Relaxed structures from a DFT study of one Zn atom on free-standing graphene with a four-atom hole (one C and its three neighbours) whose 6 rim atoms each carry one H

They can include metastable forms and reference structures, such as a clean host or a free molecule. Learned potentials proposed many of the starting structures, and made any amorphous part.

A slab (C68H6Zn), relaxed in r2SCAN+rVV10:
75
Lattice="14.7285 0 0 -7.3642 12.7552 0 0 0 14" pbc="T T F"
H -6.162 11.472 5.026
H 6.129 11.594 5.439
C 8.588 10.49 5.472
C 7.353 9.856 5.713
C 6.129 10.552 5.728
C -4.918 9.916 5.862
C -4.906 8.509 6.104
C 7.365 8.483 6.067
C -3.693 10.655 6.058
C 6.138 7.808 6.242
C 8.596 7.798 6.15
C -2.465 9.953 6.193
C 4.934 9.951 6.154
C -3.687 12.085 6.215
C 4.921 0.034 6.257
C 7.373 0.032 6.333
H 0.408 1.612 6.254
C 8.595 6.395 6.307
C -3.68 7.818 6.271
C -2.453 8.53 6.274
C 4.918 8.527 6.281
C -1.226 10.66 6.276
C -1.219 12.079 6.264
C 2.514 0.078 6.396
C 7.371 1.449 6.369
C 2.505 1.474 6.419
C 4.93 1.451 6.351
C 1.301 2.181 6.441
C 3.725 2.179 6.416
C 6.151 2.159 6.372
C 8.588 2.161 6.447
C 6.143 3.575 6.405
C 8.59 3.575 6.444
C 4.921 4.29 6.443
C 7.367 4.282 6.401
C 4.916 5.702 6.442
C 7.367 5.694 6.356
C 9.819 5.697 6.401
C -3.682 6.406 6.405
C 6.141 6.4 6.357
C -1.226 7.824 6.411
C 3.693 7.828 6.418
C 0.004 8.535 6.412
C 2.466 8.538 6.416
C 0.006 9.954 6.361
C 2.481 9.964 6.409
C 1.238 10.664 6.402
C 3.713 10.675 6.408
C 1.237 12.082 6.397
C 9.819 0.038 6.529
C 3.698 3.587 6.476
C 9.811 4.288 6.493
C -2.459 5.702 6.543
C -1.229 6.409 6.547
C 1.23 6.406 6.548
C 3.69 6.412 6.483
C 1.234 7.826 6.461
C 9.807 1.455 6.563
C 1.234 3.563 6.616
C 2.466 4.288 6.571
C -0.002 5.688 6.632
C 2.462 5.703 6.559
H -5.789 12.343 6.586
C 11.004 2.179 6.735
C 11.027 3.588 6.652
C -2.473 4.295 6.706
C 3.696 12.095 6.659
C -0.008 4.274 6.768
C -1.261 3.581 6.956
C 12.177 0.075 7.082
C 12.187 1.483 7.091
C 13.351 2.235 7.34
H 5.714 12.31 7.38
H -0.544 1.726 7.797
Zn 8.322 10.309 8.974

A slab (C68H6Zn), relaxed in r2SCAN+rVV10:
75
Lattice="14.7285 0 0 -7.3642 12.7552 0 0 0 14" pbc="T T F"
H -6.165 11.461 5.027
H 6.125 11.583 5.437
C 8.584 10.479 5.472
C 7.349 9.844 5.711
C 6.124 10.54 5.726
C -4.922 9.906 5.864
C 7.361 8.472 6.065
C 9.818 8.498 6.106
C -3.697 10.644 6.061
C 6.134 7.797 6.241
C 8.592 7.787 6.151
C -2.469 9.942 6.194
C 4.93 9.94 6.153
C -3.691 12.074 6.217
C 4.917 0.023 6.259
C 7.368 0.021 6.335
H 0.404 1.601 6.254
C 8.591 6.384 6.309
C -3.685 7.807 6.273
C -2.457 8.519 6.276
C 4.914 8.516 6.281
C -1.23 10.649 6.277
C -1.223 12.068 6.266
C 2.51 0.067 6.398
C 4.926 1.44 6.352
C 7.367 1.438 6.371
C 2.501 1.463 6.42
C 6.147 2.148 6.374
C 8.584 2.15 6.45
C 1.297 2.17 6.441
C 3.721 2.168 6.417
C 6.139 3.564 6.407
C 8.586 3.564 6.447
C 4.917 4.279 6.445
C 7.362 4.271 6.403
C 4.912 5.691 6.443
C 7.363 5.683 6.357
C 9.815 5.686 6.403
C -3.686 6.395 6.407
C 6.136 6.389 6.358
C -1.23 7.813 6.413
C 3.689 7.817 6.419
C 0 8.524 6.413
C 2.462 8.527 6.418
C 0.002 9.943 6.363
C 2.477 9.953 6.41
C 1.234 10.653 6.404
C 3.709 10.664 6.408
C 1.233 12.071 6.399
C 9.815 0.027 6.531
C 3.693 3.576 6.477
C 9.807 4.278 6.495
C -2.463 5.691 6.545
C -1.233 6.398 6.548
C 1.226 6.396 6.55
C 3.686 6.401 6.485
C 1.23 7.815 6.462
C 9.803 1.444 6.565
C 1.23 3.552 6.617
C 2.462 4.277 6.572
C -0.006 5.677 6.634
C 2.458 5.692 6.561
H -5.793 12.332 6.588
C 11 2.168 6.737
C 11.023 3.577 6.655
C 12.251 4.284 6.708
C 3.692 12.084 6.66
C -0.012 4.263 6.769
C -1.265 3.57 6.957
C 12.174 0.064 7.082
C 12.183 1.472 7.092
C 13.347 2.224 7.341
H 5.711 12.299 7.378
H -0.548 1.715 7.797
Zn 8.095 10.299 8.973

A slab (C68H6Zn), relaxed in r2SCAN+rVV10:
75
Lattice="14.7285 0 0 -7.3642 12.7552 0 0 0 14" pbc="T T F"
H -6.17 11.435 5.016
C 8.582 10.465 5.485
H 6.124 11.576 5.473
C 7.348 9.837 5.749
C 6.124 10.535 5.769
C -4.921 9.899 5.879
C 7.362 8.469 6.12
C 9.819 8.495 6.144
C -3.695 10.641 6.063
H 0.401 1.608 6.215
C 8.593 7.785 6.204
C -2.468 9.94 6.212
C 4.932 9.938 6.205
C -3.69 12.074 6.203
C 4.919 0.022 6.263
C -3.683 7.805 6.312
C 6.136 7.796 6.301
C -2.456 8.517 6.306
C 4.915 8.515 6.337
C -1.229 10.648 6.301
C -1.222 12.067 6.288
C 7.37 0.02 6.375
C 2.51 0.07 6.36
C 4.927 1.44 6.361
C 7.368 1.437 6.417
C 2.5 1.466 6.391
C 6.148 2.147 6.407
C 1.296 2.173 6.412
C 3.721 2.168 6.412
C 7.364 5.682 6.421
C 6.138 6.388 6.417
C 8.592 6.383 6.371
C -1.229 7.812 6.445
C 0.001 8.523 6.447
C 0.002 9.942 6.397
C 1.235 10.652 6.448
C 1.234 12.07 6.448
C 8.585 2.148 6.51
C 3.695 3.575 6.488
C 6.14 3.563 6.45
C 8.587 3.563 6.511
C 4.918 4.278 6.479
C 7.364 4.269 6.463
C 4.913 5.69 6.49
C 9.816 5.685 6.464
C -3.685 6.394 6.457
C 3.687 6.4 6.527
C 1.231 7.814 6.499
C 3.69 7.816 6.468
C 2.463 8.526 6.463
C 2.478 9.952 6.458
C 3.71 10.663 6.46
H -5.798 12.338 6.535
C 9.815 0.025 6.588
C 9.804 1.442 6.627
C 1.231 3.551 6.613
C 2.463 4.276 6.582
C 9.808 4.277 6.56
C -2.461 5.689 6.588
C 2.459 5.691 6.588
C -1.231 6.397 6.582
C 1.227 6.395 6.578
C 11.025 3.576 6.712
C -0.004 5.675 6.658
C 3.693 12.083 6.712
C 11.002 2.167 6.795
C -0.01 4.261 6.781
C 12.254 4.282 6.752
C -1.26 3.567 6.981
C 12.179 0.062 7.126
C 12.189 1.47 7.134
C 13.359 2.22 7.361
H 5.719 12.297 7.415
H -0.525 1.707 7.796
Zn 8.259 10.414 8.984

A slab (C68H6Zn), relaxed in r2SCAN+rVV10:
75
Lattice="14.7285 0 0 -7.3642 12.7552 0 0 0 14" pbc="T T F"
H -6.172 11.464 5.022
H 6.117 11.591 5.434
C 8.578 10.489 5.481
C 7.343 9.856 5.728
C 6.118 10.552 5.735
C -4.928 9.92 5.879
C -4.916 8.515 6.134
C 7.355 8.488 6.097
C -3.702 10.66 6.068
H 0.398 1.623 6.235
C 8.587 7.804 6.187
C -2.474 9.959 6.208
C 4.924 9.955 6.168
C -3.696 12.092 6.216
C 4.912 0.041 6.265
C 7.363 0.039 6.348
C -3.69 7.825 6.303
C 6.129 7.814 6.277
C -2.463 8.536 6.298
C 4.908 8.532 6.308
C -1.235 10.666 6.288
C -1.228 12.085 6.275
C 2.504 0.086 6.385
C 2.495 1.482 6.413
C 4.921 1.458 6.364
C 7.362 1.456 6.392
C 1.291 2.19 6.432
C 3.715 2.186 6.426
C 6.142 2.166 6.397
C 6.134 3.581 6.44
C 7.357 4.288 6.443
C 7.358 5.7 6.4
C 9.81 5.704 6.443
C -3.692 6.413 6.441
C 6.131 6.406 6.398
C 8.586 6.401 6.351
C -1.236 7.831 6.435
C 3.683 7.834 6.446
C -0.005 8.541 6.431
C 2.456 8.544 6.438
C -0.004 9.96 6.376
C 2.471 9.97 6.423
C 1.229 10.67 6.415
C 3.703 10.681 6.418
C 1.228 12.088 6.409
C 9.81 0.044 6.542
C 8.579 2.167 6.475
C 3.689 3.593 6.496
C 8.581 3.582 6.482
C 4.912 4.297 6.476
C 9.802 4.295 6.531
C 4.907 5.708 6.48
C 3.681 6.418 6.516
C 1.225 7.832 6.483
C 9.798 1.461 6.582
C 1.225 3.569 6.622
C 2.457 4.294 6.589
C -2.468 5.708 6.573
C 2.453 5.709 6.585
C -1.238 6.416 6.572
C 1.221 6.413 6.571
H -5.802 12.352 6.566
C 11.018 3.594 6.68
C -2.482 4.301 6.731
C -0.011 5.694 6.652
C 3.687 12.101 6.666
C 10.996 2.185 6.754
C -0.017 4.279 6.78
C -1.269 3.586 6.968
C 12.171 0.079 7.084
C 12.181 1.487 7.098
C 13.347 2.237 7.343
H 5.71 12.313 7.375
H -0.545 1.724 7.79
Zn 8.148 10.338 8.978

A slab (C68H6Zn), relaxed in r2SCAN+rVV10:
75
Lattice="14.7285 0 0 -7.3642 12.7552 0 0 0 14" pbc="T T F"
Zn 13.13 1.911 5.011
H -6.154 11.459 6.223
C 8.597 10.469 6.648
H 6.142 11.57 6.612
C 7.364 9.828 6.873
C 6.14 10.524 6.89
C -4.909 9.885 7.019
C 7.374 8.448 7.196
C 9.832 8.474 7.235
C -3.683 10.619 7.219
C 8.605 7.762 7.269
C -2.455 9.915 7.336
C 4.943 9.916 7.297
C 8.604 6.357 7.408
C -3.671 7.781 7.394
C 6.147 7.772 7.359
C -2.443 8.492 7.406
C 4.926 8.491 7.408
C -1.216 10.622 7.414
C -3.676 12.047 7.388
C -1.21 12.041 7.399
C -2.433 12.752 7.404
C 4.94 1.414 7.488
C 7.381 1.412 7.481
H 0.419 1.561 7.481
C 6.161 2.122 7.487
C 6.152 3.538 7.51
C 8.599 3.538 7.541
C 7.375 4.244 7.496
C 7.376 5.656 7.452
C 9.828 5.66 7.502
C -3.673 6.368 7.517
C 6.149 6.362 7.46
C -1.217 7.786 7.542
C 3.702 7.79 7.542
C 0.014 8.496 7.545
C 2.475 8.5 7.548
C 0.015 9.916 7.495
C 2.49 9.927 7.544
C 1.247 10.627 7.535
C 1.246 12.044 7.523
C 0.018 12.75 7.456
C 2.529 0.037 7.599
C 2.517 1.434 7.608
C 1.312 2.139 7.642
C 3.735 2.14 7.568
C 8.597 2.124 7.552
C 3.706 3.549 7.612
C 4.929 4.253 7.556
C 9.82 4.251 7.594
C 4.925 5.664 7.552
C 3.699 6.374 7.603
C 1.243 7.788 7.593
C 3.721 10.639 7.55
C 9.827 0.001 7.658
C 9.815 1.418 7.681
C 2.475 4.25 7.715
C -2.45 5.664 7.665
C 2.471 5.665 7.691
C -1.22 6.371 7.677
C 1.239 6.368 7.684
C 1.244 3.524 7.786
C 11.034 3.551 7.77
C 12.263 4.258 7.834
C 0.007 5.649 7.772
C 3.702 12.06 7.804
H -5.768 12.299 7.812
C 11.01 2.143 7.865
C 0 4.236 7.924
C -1.257 3.546 8.108
C 12.176 0.041 8.244
C 12.185 1.45 8.25
C 13.346 2.205 8.512
H 5.71 12.277 8.552
H -0.557 1.703 8.989

A slab (C68H6Zn), relaxed in r2SCAN+rVV10:
75
Lattice="14.7285 0 0 -7.3642 12.7552 0 0 0 14" pbc="T T F"
H -6.117 11.413 5.069
H 6.061 11.408 5.261
C 8.64 10.424 5.496
C 7.435 9.823 5.827
C -4.856 9.859 5.878
C 6.203 10.587 5.972
C -3.648 10.61 6.091
C 8.648 7.762 6.248
C -4.852 8.464 6.162
C 7.422 8.458 6.193
C 4.958 0.004 6.345
C -2.425 9.916 6.261
C -3.654 12.051 6.261
C 2.555 0.042 6.45
H 0.432 1.582 6.413
C 8.64 6.362 6.432
C -3.631 7.777 6.351
C 6.187 7.792 6.384
C -2.408 8.49 6.352
C 4.956 9.93 6.392
C -1.189 10.625 6.38
C -1.184 12.048 6.382
C 7.406 0.001 6.509
C 2.539 1.439 6.528
C 4.966 1.419 6.466
C 3.76 2.148 6.536
C 6.191 2.13 6.532
C 7.409 5.669 6.498
C 9.861 5.665 6.542
C -3.639 6.371 6.526
C 6.182 6.386 6.494
C -1.187 7.789 6.513
C 0.041 8.5 6.531
C 4.952 8.521 6.458
C 0.035 9.919 6.491
C 7.404 1.419 6.571
C 1.335 2.147 6.589
C 3.733 3.558 6.616
C 6.181 3.55 6.566
C 4.961 4.267 6.588
C 7.406 4.257 6.571
C 4.954 5.681 6.587
C 3.727 6.387 6.633
C 1.267 7.794 6.598
C 3.726 7.807 6.59
C 2.501 8.514 6.586
C 2.505 9.937 6.607
C 1.269 10.633 6.576
C 1.262 12.048 6.607
H -5.758 12.305 6.596
C 8.627 2.13 6.71
C 8.628 3.55 6.655
C 2.504 4.255 6.719
C 9.849 4.259 6.686
C -2.419 5.673 6.688
C 2.5 5.674 6.704
C -1.191 6.375 6.669
C 1.268 6.375 6.682
C 3.748 10.665 6.691
C 1.271 3.525 6.773
C 0.034 5.653 6.763
C 9.827 1.435 6.915
C 11.063 3.563 6.885
C 0.023 4.241 6.923
C -2.435 4.271 6.908
C 2.478 12.749 6.859
C 3.678 12.053 7.05
C 11.029 2.165 7.074
C -1.227 3.571 7.152
C 12.203 1.51 7.514
Zn 6.319 11.824 7.514
C 13.374 2.226 7.599
C 12.078 0.065 7.886
H -0.494 1.735 8.032
H 4.397 12.718 8.931

A slab (C68H6Zn), relaxed in r2SCAN+rVV10:
75
Lattice="14.7285 0 0 -7.3642 12.7552 0 0 0 14" pbc="T T F"
H 5.853 10.179 5.068
H -6.109 11.458 5.965
C 6.093 10.422 6.111
C 8.613 10.472 6.407
C 7.407 9.817 6.497
Zn 6.026 12.314 6.453
C 7.387 8.474 6.941
C -4.886 9.91 6.855
C 4.909 9.916 6.947
C 6.152 7.797 7.098
C 8.615 7.803 7.128
C -4.884 8.513 7.101
C 4.913 8.527 7.146
C -3.679 10.654 7.082
C -2.452 9.959 7.241
C -3.675 12.095 7.231
C 4.939 0.041 7.283
C 6.155 6.409 7.303
C 8.611 6.404 7.327
C -3.662 7.827 7.319
C -2.439 8.537 7.336
C -1.209 10.666 7.32
C 3.745 10.668 7.304
C -1.201 12.085 7.297
C 7.396 0.035 7.365
C 2.529 0.08 7.414
C 4.948 1.456 7.389
C 7.396 1.455 7.412
H 0.413 1.613 7.4
C 6.176 2.164 7.416
C 6.163 3.581 7.442
C 7.387 4.289 7.438
C 4.929 5.706 7.439
C 7.386 5.701 7.358
C 3.699 7.828 7.401
C 2.478 8.539 7.43
C 0.018 9.959 7.404
C 2.493 9.959 7.396
C 1.259 10.666 7.414
C 1.258 12.082 7.405
C 9.857 0.031 7.532
C 2.516 1.479 7.478
C 3.741 2.182 7.473
C 8.621 2.164 7.503
C 3.711 3.591 7.541
C 8.612 3.586 7.506
C 4.939 4.297 7.477
C 9.834 5.712 7.466
C -3.667 6.42 7.48
C 3.702 6.413 7.5
C -1.213 7.834 7.491
C 1.242 7.828 7.515
C 0.018 8.541 7.473
C 9.841 1.467 7.608
C 1.315 2.188 7.55
C 9.827 4.304 7.572
C 2.476 5.708 7.624
C -1.215 6.425 7.65
C 1.243 6.413 7.624
C 3.713 12.088 7.595
H -5.776 12.336 7.583
C 1.244 3.566 7.737
C 2.481 4.29 7.658
C -2.445 5.724 7.65
C 0.011 5.698 7.74
C 11.035 2.201 7.801
C 11.045 3.612 7.752
C -2.461 4.322 7.837
C 0.001 4.29 7.906
C 12.273 0.083 8.005
C -1.255 3.62 8.119
C 12.225 1.529 8.163
C 13.346 2.271 8.503
H 5.556 12.298 8.706
H -0.541 1.752 8.931
